Relaxed structures from a DFT study of interstitial H near the interface of Si4O5N2 on Si(001)

They can include metastable forms and reference structures, such as a clean host or a free molecule. Learned potentials proposed many of the starting structures, and made any amorphous part.

A periodic cell (H7N22O54Si154, charge +1), relaxed in HSE06:
237
Lattice="11.5491 0 0 0 11.5491 0 -0.5436 -0.5228 28.8671" pbc="T T T"
O 10.894 7.306 0.119
O 0.382 11.342 0.312
O 3.289 11.31 0.335
Si 10.292 11.421 0.538
Si 9.296 3.816 0.567
O 5.142 6.025 0.602
Si 4.928 11.246 0.643
Si 2.202 3.545 0.674
Si 4.558 7.53 0.675
Si 5.185 3.284 0.834
Si 9.466 7.447 1.003
Si 2.263 7.573 1.053
Si 1.834 11.342 1.135
Si 9.56 1.786 1.84
O 5.556 8.074 1.837
Si 5.466 5.237 2.045
Si 1.798 5.507 2.047
Si 9.549 9.574 1.977
Si 5.478 1.456 2.139
Si 1.839 1.817 2.248
Si 9.389 5.505 2.216
Si 5.527 9.658 2.299
Si 1.809 9.419 2.398
Si 7.576 1.714 3.273
Si 11.356 1.857 3.428
Si 11.402 5.547 3.437
Si 7.397 5.597 3.412
Si 7.611 9.645 3.399
Si 3.652 5.554 3.521
Si 11.332 9.448 3.531
Si 3.698 1.717 3.643
Si 3.684 9.56 3.75
Si 7.496 3.645 4.736
Si 7.499 7.6 4.705
Si 7.581 -0.072 4.825
Si 11.352 7.488 4.819
Si 11.36 11.444 4.792
Si 3.701 3.68 4.925
Si 11.376 3.699 4.873
Si 3.696 7.508 4.882
Si 3.642 11.442 5.061
Si 9.404 7.526 6.14
Si 9.475 -0.109 6.198
Si 1.746 3.681 6.242
Si 5.646 3.669 6.22
Si 9.41 3.696 6.168
Si 1.732 7.529 6.191
Si 5.641 7.55 6.186
Si 5.659 11.421 6.227
Si 1.665 11.432 6.257
Si 9.416 5.626 7.543
Si 1.707 9.471 7.535
Si 9.444 9.475 7.509
Si 1.722 1.778 7.614
Si 5.628 1.764 7.595
Si 9.452 1.79 7.573
Si 1.744 5.626 7.582
Si 5.648 5.624 7.554
Si 5.619 9.477 7.552
Si 3.679 1.753 8.918
Si 7.536 1.758 8.944
Si 3.698 5.634 8.915
Si 7.532 5.631 8.949
Si 11.352 5.632 8.925
Si 3.648 9.495 8.866
Si 7.539 9.489 8.908
Si 11.356 9.485 8.901
Si 11.363 1.78 8.957
Si 3.66 7.599 10.249
Si -0.175 -0.161 10.307
Si 3.66 -0.168 10.277
Si 7.525 -0.161 10.316
Si -0.175 3.697 10.29
Si 3.685 3.678 10.255
Si 7.522 3.682 10.271
Si -0.174 7.588 10.268
Si 7.533 7.584 10.277
Si 9.437 3.648 11.61
Si 1.772 3.662 11.628
Si 5.599 3.686 11.62
Si 1.747 7.565 11.647
Si 9.464 7.612 11.623
Si 5.583 7.666 11.601
Si 1.764 -0.167 11.679
Si 5.565 -0.159 11.653
Si 9.457 -0.152 11.676
Si 9.483 5.619 12.831
Si 5.537 5.698 12.831
Si 1.747 1.76 13.049
Si 5.565 1.76 13.004
Si 9.444 1.766 13.045
Si 1.757 5.592 12.951
Si 1.803 9.468 13.071
Si 5.616 9.528 13.102
Si 9.449 9.499 13.068
Si 7.514 5.779 14.023
Si -0.211 5.447 14.236
Si 3.698 5.676 14.292
Si -0.184 1.72 14.427
Si 7.481 1.728 14.369
Si 3.677 1.818 14.422
Si -0.152 9.429 14.39
Si 3.714 9.464 14.514
Si 7.556 9.632 14.505
Si 7.329 3.865 15.269
Si -0.123 7.371 15.517
Si 7.524 7.549 15.569
Si 3.617 3.813 15.728
Si -0.187 -0.223 15.797
Si 3.739 -0.094 15.801
Si -0.263 3.625 15.818
Si 3.739 7.475 15.85
Si 7.619 -0.007 16.046
Si 9.065 3.865 16.73
Si 9.48 7.084 16.748
Si 5.625 4.451 16.782
Si 5.779 6.801 16.93
Si 1.694 6.878 16.902
Si 1.749 0.207 16.995
H 1.733 1.706 17.002
Si 1.709 4.378 17.037
Si 5.577 -0.029 17.302
N 9.28 5.434 17.402
Si 9.679 -0.026 17.465
O 8.303 2.765 17.764
O 1.396 7.826 18.224
O 5.362 10.13 18.212
O 6.04 3.957 18.33
N 5.65 1.355 18.421
N 9.749 7.643 18.395
O 10.237 1.116 18.543
O 1.983 3.734 18.535
O 6.275 6.989 18.495
O 9.477 10.249 18.457
Si 6.902 2.608 18.589
Si 9.682 6.021 18.926
Si 1.85 -0.024 19.324
Si 9.371 8.946 19.395
O 11.111 5.464 19.454
Si 4.428 9.963 19.549
N 3.558 -0.084 19.606
O 3.421 8.687 19.574
Si 1.819 8.388 19.664
Si 4.542 1.338 19.778
N 1.049 1.511 19.932
Si 7.124 7.085 19.866
Si 10.876 1.34 20.028
Si 1.93 3.057 20.005
N 7.794 8.682 20.011
N 1.192 10.009 20.023
O 7.403 2.325 20.096
N 8.474 5.946 20.117
N 3.482 2.537 20.562
O 1.342 7.131 20.682
O 10.368 9.037 20.743
O 7.561 -0.291 20.834
Si 0.453 5.717 20.777
O 5.409 9.726 20.813
O 10.647 0.023 20.938
O 10.15 2.504 20.903
O 1.332 4.325 20.95
H 6.145 6.857 20.933
Si 7.009 9.758 21.068
Si -0.097 10.201 21.126
Si 7.04 1.202 21.224
N 5.362 1.173 21.331
Si 8.996 5.663 21.709
N 10.754 5.896 22.014
H 2.892 0.521 22.063
Si 3.87 1.613 22.055
O 8.662 4.18 22.24
Si 9.25 2.677 22.261
O 7.979 1.684 22.449
O 8.108 6.697 22.583
O 7.311 9.265 22.599
O 0.48 10.211 22.677
H -0.436 8.38 23.192
Si 7.211 7.821 23.317
O 5.629 7.431 23.375
O 3.935 2.028 23.633
O 10.152 2.45 23.575
H 1.585 5.25 23.672
Si 10.968 6.077 23.686
O 10.763 7.848 23.93
Si 0.994 10.861 24.13
O 2.478 -0.069 24.342
H 7.044 4.419 24.294
N 0.863 5.501 24.335
O 3.204 8.05 24.353
O 9.685 5.64 24.521
O -0.01 0.488 24.551
Si 4.701 7.498 24.699
Si 3.562 1.034 24.901
Si 10.472 1.639 24.928
N 7.823 7.768 24.923
N 7.1 4.959 25.145
N 0.871 9.448 25.118
Si 8.344 6.111 25.331
O 4.875 0.242 25.42
O 4.596 6.005 25.355
Si 10.892 8.814 25.408
O 9.767 9.923 25.5
O 9.193 0.913 25.605
Si 2.201 8.468 25.576
N 5.353 8.607 25.836
O 11.041 2.709 25.98
Si 1.341 5.537 26.014
N 7.243 10.553 26.042
O 3.021 1.951 26.116
Si 7.031 8.833 26.052
Si 5.725 5.129 26.162
O 1.83 7.056 26.277
Si 8.854 11.042 26.294
O 2.472 4.46 26.399
O 10.864 7.764 26.576
Si 5.889 -0.086 26.662
O 2.944 9.386 26.652
N 5.092 3.662 26.79
Si 3.4 3.273 27.018
N -0.026 5.195 26.99
N 8.822 6.128 26.951
Si 4.432 9.097 27.195
O 6.452 1.292 27.293
Si -0.397 3.547 27.351
O 6.272 6.031 27.404
Si 10.415 6.428 27.413
O 7.441 8.368 27.554
Si 6.064 2.744 27.938
N 5.076 10.531 27.892
O 9.2 11.028 27.87
Si 7.595 6.785 27.966
O 0.718 2.807 28.228
O 4.334 7.884 28.232
O 9.865 3.541 28.285
O 7.422 3.419 28.487
H 1.191 7.276 28.565
N 3.185 2.98 28.727

A periodic cell (H7N22O54Si154, net moment 1 μB), relaxed in HSE06:
237
Lattice="11.5491 0 0 0 11.5491 0 -0.5436 -0.5228 28.8671" pbc="T T T"
O 10.912 7.28 0.16
O 0.388 11.349 0.324
O 3.297 11.316 0.343
Si 10.297 11.414 0.52
Si 9.298 3.827 0.575
O 5.147 6.027 0.613
Si 4.938 11.245 0.632
Si 2.194 3.56 0.662
Si 4.569 7.535 0.677
Si 5.179 3.286 0.832
Si 9.473 7.441 1
Si 2.271 7.58 1.042
Si 1.841 11.348 1.136
Si 9.563 1.783 1.83
O 5.55 8.071 1.861
Si 1.795 5.518 2.044
Si 9.554 9.57 1.971
Si 5.478 1.456 2.137
Si 5.464 5.234 2.051
Si 1.84 1.827 2.241
Si 9.378 5.509 2.228
Si 5.53 9.662 2.3
Si 1.814 9.42 2.394
Si 7.579 1.716 3.268
Si 11.355 1.857 3.422
Si 7.39 5.597 3.423
Si 11.4 5.553 3.436
Si 7.616 9.647 3.396
Si 3.647 5.558 3.522
Si 11.335 9.45 3.527
Si 3.697 1.721 3.64
Si 3.685 9.565 3.751
Si 7.495 3.643 4.74
Si 7.497 7.604 4.708
Si 7.581 -0.07 4.823
Si 11.352 7.492 4.82
Si 11.361 11.445 4.79
Si 3.699 3.682 4.925
Si 11.376 3.699 4.869
Si 3.696 7.512 4.884
Si 3.639 11.447 5.061
Si 9.403 7.528 6.141
Si 9.475 -0.108 6.197
Si 1.745 3.68 6.243
Si 5.644 3.668 6.223
Si 9.411 3.696 6.168
Si 1.732 7.53 6.193
Si 5.64 7.553 6.189
Si 5.658 11.423 6.226
Si 1.664 11.432 6.26
Si 9.416 5.626 7.544
Si 1.706 9.472 7.538
Si 9.442 9.476 7.511
Si 1.721 1.778 7.617
Si 5.626 1.763 7.598
Si 9.452 1.79 7.575
Si 1.743 5.626 7.582
Si 5.648 5.624 7.555
Si 5.617 9.479 7.555
Si 3.678 1.751 8.922
Si 7.535 1.757 8.947
Si 3.697 5.632 8.917
Si 11.352 5.631 8.927
Si 3.647 9.495 8.871
Si 7.538 9.489 8.912
Si 11.355 9.485 8.905
Si 11.362 1.778 8.961
Si 7.532 5.63 8.952
Si -0.176 -0.163 10.312
Si 3.659 -0.17 10.284
Si 7.524 -0.161 10.322
Si -0.176 3.696 10.294
Si 3.684 3.676 10.259
Si 7.521 3.681 10.276
Si -0.175 7.587 10.271
Si 3.659 7.597 10.253
Si 7.531 7.583 10.281
Si 9.437 3.646 11.615
Si 1.771 3.661 11.632
Si 5.597 3.684 11.626
Si 9.463 7.609 11.627
Si 5.581 7.663 11.607
Si 1.763 -0.171 11.686
Si 5.564 -0.161 11.662
Si 9.456 -0.154 11.683
Si 1.746 7.562 11.652
Si 9.482 5.616 12.837
Si 5.535 5.696 12.839
Si 5.563 1.76 13.013
Si 1.756 5.59 12.958
Si 1.745 1.759 13.054
Si 9.443 1.763 13.052
Si 1.802 9.463 13.078
Si 5.615 9.523 13.11
Si 9.447 9.495 13.075
Si 7.514 5.777 14.03
Si -0.213 5.441 14.244
Si 3.696 5.674 14.302
Si -0.184 1.714 14.435
Si 7.481 1.727 14.376
Si 3.672 1.815 14.43
Si -0.153 9.421 14.397
Si 3.712 9.458 14.525
Si 7.555 9.627 14.514
Si 7.33 3.864 15.276
Si -0.125 7.363 15.525
Si 7.53 7.544 15.579
Si 3.611 3.811 15.738
Si -0.186 -0.23 15.802
Si 3.729 -0.097 15.808
Si -0.265 3.619 15.828
Si 3.738 7.469 15.866
Si 7.617 -0.009 16.052
Si 9.064 3.862 16.743
Si 5.623 4.446 16.787
Si 9.484 7.075 16.768
Si 5.786 6.796 16.942
Si 1.689 6.875 16.919
Si 1.743 0.19 17.016
H 1.726 1.69 17.012
Si 1.704 4.373 17.056
Si 5.57 -0.031 17.305
N 9.29 5.426 17.414
Si 9.679 -0.036 17.47
O 8.293 2.756 17.761
O 1.381 7.833 18.225
O 5.353 10.122 18.197
O 6.036 3.949 18.331
N 5.64 1.349 18.423
N 9.759 7.635 18.402
O 9.47 10.233 18.444
O 10.238 1.115 18.531
O 1.978 3.713 18.543
O 6.294 6.976 18.497
Si 6.895 2.597 18.595
Si 9.696 6.013 18.947
Si 1.842 -0.048 19.353
Si 9.386 8.94 19.41
O 11.126 5.457 19.464
O 3.417 8.673 19.542
Si 4.424 9.948 19.54
N 3.557 -0.097 19.605
Si 1.812 8.375 19.678
Si 4.535 1.325 19.787
N 1.043 1.492 19.941
Si 7.141 7.07 19.879
Si 10.867 1.318 20.032
Si 1.919 3.044 20.022
N 7.803 8.671 20.01
N 1.189 9.992 20.042
O 7.401 2.309 20.094
N 8.485 5.934 20.127
N 3.477 2.525 20.567
O 1.359 7.107 20.674
O 10.378 9.028 20.742
O 7.555 -0.302 20.827
Si 0.443 5.712 20.816
O 5.416 9.709 20.79
O 10.613 -0.012 20.9
O 10.146 2.484 20.903
H 6.141 6.847 20.926
O 1.321 4.303 20.962
Si 7.014 9.742 21.068
Si 7.041 1.188 21.23
Si -0.097 10.19 21.171
N 5.362 1.166 21.334
Si 9.014 5.652 21.732
N 10.749 5.885 22.031
H 2.898 0.519 22.081
Si 3.875 1.611 22.068
O 8.642 4.157 22.216
Si 9.25 2.668 22.265
H 3.206 9.568 22.27
O 7.981 1.667 22.451
O 8.082 6.686 22.561
O 7.297 9.257 22.599
O 0.529 10.367 22.668
Si 7.212 7.808 23.319
O 5.626 7.423 23.377
O 3.952 2.038 23.641
O 10.156 2.432 23.573
H 1.264 4.755 23.726
Si 10.952 6.169 23.722
O 10.789 7.749 24.084
Si 1.001 10.885 24.158
H 7.075 4.373 24.349
N 0.847 5.462 24.314
O 2.5 -0.053 24.366
O 3.222 8.066 24.36
O 9.635 5.542 24.451
O 0.038 0.539 24.623
Si 4.706 7.501 24.705
Si 3.579 1.04 24.912
Si 10.477 1.655 24.948
N 7.816 7.747 24.922
N 0.879 9.479 25.124
N 7.111 4.948 25.177
Si 8.377 6.091 25.316
O 4.901 0.258 25.425
O 4.61 6.018 25.387
Si 10.905 8.753 25.356
O 9.782 9.904 25.466
O 9.205 0.909 25.616
Si 2.189 8.488 25.556
N 5.368 8.613 25.837
O 11 2.765 25.988
Si 1.338 5.54 25.967
Si 7.048 8.828 26.043
N 7.263 10.55 26.04
O 3.041 1.959 26.128
Si 5.741 5.139 26.18
O 1.799 7.066 26.227
Si 8.892 11.01 26.266
O 2.47 4.465 26.392
Si 5.914 -0.089 26.661
O 10.893 7.906 26.727
O 2.949 9.362 26.668
N 5.097 3.673 26.806
N 8.871 6.164 26.937
Si 3.401 3.29 27.015
N -0.007 5.242 27.006
Si 4.443 9.093 27.189
O 6.461 1.292 27.309
Si -0.407 3.605 27.352
O 6.302 6.024 27.43
Si 10.459 6.505 27.425
O 7.449 8.376 27.555
Si 6.066 2.745 27.94
Si 7.632 6.794 27.946
N 5.085 10.533 27.89
O 9.215 11.012 27.858
O 0.706 2.838 28.223
O 4.367 7.892 28.248
O 9.87 3.582 28.313
O 7.42 3.416 28.505
H 1.211 7.286 28.551
N 3.181 2.992 28.73

A periodic cell (H7N22O54Si154, charge -1), relaxed in HSE06:
237
Lattice="11.5491 0 0 0 11.5491 0 -0.5436 -0.5228 28.8671" pbc="T T T"
O 10.87 7.304 0.18
O 0.365 11.357 0.341
O 3.277 11.324 0.365
Si 10.273 11.427 0.534
Si 9.266 3.83 0.576
O 5.103 6.032 0.619
Si 4.919 11.254 0.642
Si 2.161 3.56 0.683
Si 4.54 7.547 0.681
Si 5.138 3.28 0.841
Si 9.433 7.461 1.017
Si 2.245 7.587 1.058
Si 1.818 11.354 1.151
Si 9.546 1.794 1.845
O 5.532 8.074 1.862
Si 5.435 5.234 2.05
Si 9.536 9.585 1.989
Si 1.781 5.523 2.059
Si 5.463 1.458 2.152
Si 9.368 5.517 2.228
Si 1.823 1.829 2.262
Si 5.516 9.665 2.302
Si 1.797 9.426 2.409
Si 7.565 1.718 3.279
Si 11.34 1.86 3.437
Si 7.374 5.593 3.417
Si 11.385 5.558 3.444
Si 7.599 9.65 3.406
Si 3.634 5.562 3.534
Si 11.32 9.456 3.539
Si 3.685 1.721 3.653
Si 3.675 9.569 3.757
Si 7.486 3.646 4.744
Si 7.489 7.601 4.707
Si 7.571 -0.069 4.832
Si 11.347 7.496 4.827
Si 11.354 11.449 4.801
Si 3.693 3.684 4.933
Si 11.369 3.704 4.878
Si 3.69 7.516 4.89
Si 3.634 11.446 5.072
Si 9.398 7.528 6.142
Si 9.469 -0.108 6.202
Si 1.741 3.681 6.25
Si 5.64 3.668 6.228
Si 9.405 3.697 6.172
Si 1.729 7.533 6.199
Si 5.638 7.553 6.192
Si 5.653 11.422 6.234
Si 1.66 11.432 6.268
Si 9.419 5.627 7.544
Si 1.711 9.473 7.546
Si 9.445 9.475 7.512
Si 1.726 1.778 7.623
Si 5.627 1.762 7.602
Si 9.455 1.79 7.576
Si 1.747 5.627 7.586
Si 5.649 5.624 7.557
Si 5.621 9.477 7.559
Si 3.685 1.749 8.929
Si 7.541 1.753 8.944
Si 3.703 5.631 8.92
Si 7.538 5.629 8.948
Si 11.356 5.63 8.927
Si 3.655 9.494 8.878
Si 7.545 9.488 8.912
Si 11.358 9.483 8.907
Si 11.366 1.776 8.963
Si -0.165 -0.165 10.314
Si 3.676 -0.172 10.294
Si 7.538 -0.162 10.32
Si -0.164 3.695 10.291
Si 3.697 3.676 10.262
Si 7.534 3.678 10.265
Si -0.164 7.585 10.271
Si 3.672 7.593 10.258
Si 7.546 7.58 10.275
Si 9.447 3.64 11.605
Si 1.782 3.657 11.631
Si 5.619 3.683 11.618
Si 9.475 7.603 11.625
Si 5.603 7.66 11.602
Si 1.776 -0.175 11.687
Si 5.59 -0.161 11.669
Si 9.468 -0.157 11.683
Si 1.758 7.557 11.652
Si 9.498 5.606 12.827
Si 5.571 5.692 12.83
Si 5.596 1.768 13.013
Si 9.465 1.764 13.047
Si 1.772 5.584 12.956
Si 1.764 1.754 13.053
Si 1.819 9.456 13.078
Si 5.648 9.514 13.109
Si 9.464 9.489 13.07
Si 7.543 5.775 14.037
Si -0.202 5.42 14.234
Si 3.73 5.67 14.274
Si -0.166 1.707 14.434
Si 7.514 1.74 14.382
Si 3.701 1.817 14.415
Si -0.141 9.407 14.392
Si 3.742 9.452 14.508
Si 7.586 9.61 14.525
Si 7.386 3.875 15.304
Si -0.118 7.34 15.505
Si 7.589 7.524 15.603
Si 3.642 3.818 15.714
Si -0.171 -0.244 15.792
Si 3.767 -0.098 15.781
Si -0.233 3.611 15.832
Si 3.781 7.457 15.833
Si 7.649 -0.008 16.041
Si 9.118 3.869 16.79
Si 5.651 4.44 16.783
Si 9.539 7.043 16.829
H 1.746 1.686 16.917
Si 5.818 6.789 16.934
Si 1.721 6.901 16.869
Si 1.777 0.188 16.964
Si 1.745 4.379 17.051
Si 5.604 -0.026 17.288
Si 9.697 -0.048 17.473
N 9.4 5.405 17.489
O 8.319 2.751 17.767
O 1.422 8.009 18.037
O 5.402 10.123 18.166
O 6.06 3.944 18.326
N 5.671 1.347 18.404
N 9.82 7.633 18.435
O 9.463 10.217 18.426
O 10.237 1.097 18.535
O 2.08 3.646 18.473
O 6.322 6.966 18.484
Si 6.919 2.592 18.598
Si 9.821 6.014 19.042
Si 1.859 -0.035 19.293
Si 9.408 8.938 19.421
N 3.579 -0.097 19.548
O 3.419 8.706 19.453
Si 4.441 9.95 19.492
O -0.337 5.509 19.624
Si 1.796 8.444 19.554
Si 4.555 1.315 19.768
N 1.054 1.454 19.871
Si 7.175 7.051 19.871
Si 10.885 1.312 20.034
Si 1.923 2.996 19.97
N 7.817 8.661 20.002
N 1.182 10.046 19.964
O 7.41 2.294 20.097
N 8.512 5.938 20.138
N 3.49 2.49 20.534
O 1.287 7.264 20.496
O 10.384 9.06 20.749
O 7.559 -0.325 20.822
O 5.412 9.697 20.76
O 10.64 0.001 20.932
O 10.142 2.468 20.898
O 1.229 4.112 20.877
H 6.154 6.838 20.901
Si 0.607 5.734 21.054
Si 7.008 9.721 21.052
Si -0.06 10.198 21.145
Si 7.049 1.166 21.229
N 5.37 1.142 21.324
Si 8.998 5.64 21.757
Si 3.87 1.592 22.038
H 2.906 0.487 22.062
N 10.676 5.894 22.097
O 8.601 4.133 22.213
H 1.574 5.895 22.183
Si 9.247 2.662 22.257
O 7.99 1.638 22.45
O 8.002 6.626 22.599
O 7.267 9.227 22.588
O 0.594 10.34 22.639
Si 7.165 7.786 23.322
O 5.571 7.431 23.392
O 3.938 2.021 23.617
O 10.137 2.433 23.581
H 1.46 5.392 23.693
Si 10.882 6.172 23.765
O 10.666 7.77 24.097
Si 0.99 10.863 24.143
O 2.479 -0.06 24.381
H 7.031 4.379 24.388
N 0.757 5.481 24.424
O 3.168 8.067 24.387
O 9.595 5.527 24.54
O 0.001 0.504 24.596
Si 4.657 7.514 24.719
Si 3.551 1.053 24.899
Si 10.472 1.648 24.94
N 7.758 7.75 24.938
N 0.837 9.463 25.128
N 7.062 4.953 25.218
Si 8.326 6.1 25.347
O 4.873 0.283 25.44
O 4.565 6.036 25.415
Si 10.856 8.749 25.363
O 9.743 9.905 25.512
O 9.196 0.919 25.634
Si 2.145 8.485 25.593
N 5.322 8.637 25.846
O 11.021 2.734 25.997
Si 1.287 5.563 26.034
Si 7.006 8.845 26.049
O 3.01 1.984 26.11
N 7.231 10.568 26.054
Si 5.692 5.157 26.207
O 1.813 7.073 26.322
Si 8.862 11.027 26.284
O 2.426 4.491 26.471
Si 5.886 -0.067 26.668
O 10.87 7.894 26.735
O 2.907 9.395 26.682
N 5.055 3.687 26.833
Si 3.361 3.297 27.026
N 8.812 6.186 26.976
N -0.061 5.238 27.058
Si 4.401 9.12 27.194
O 6.441 1.31 27.323
Si -0.446 3.589 27.355
Si 10.407 6.51 27.444
O 6.248 6.044 27.463
O 7.393 8.401 27.572
N 5.053 10.555 27.9
O 9.176 11.032 27.883
Si 6.024 2.756 27.955
Si 7.576 6.823 27.971
O 0.64 2.837 28.276
O 9.791 3.531 28.263
O 4.328 7.924 28.265
O 7.354 3.439 28.564
H 1.167 7.296 28.578
N 3.139 2.97 28.741
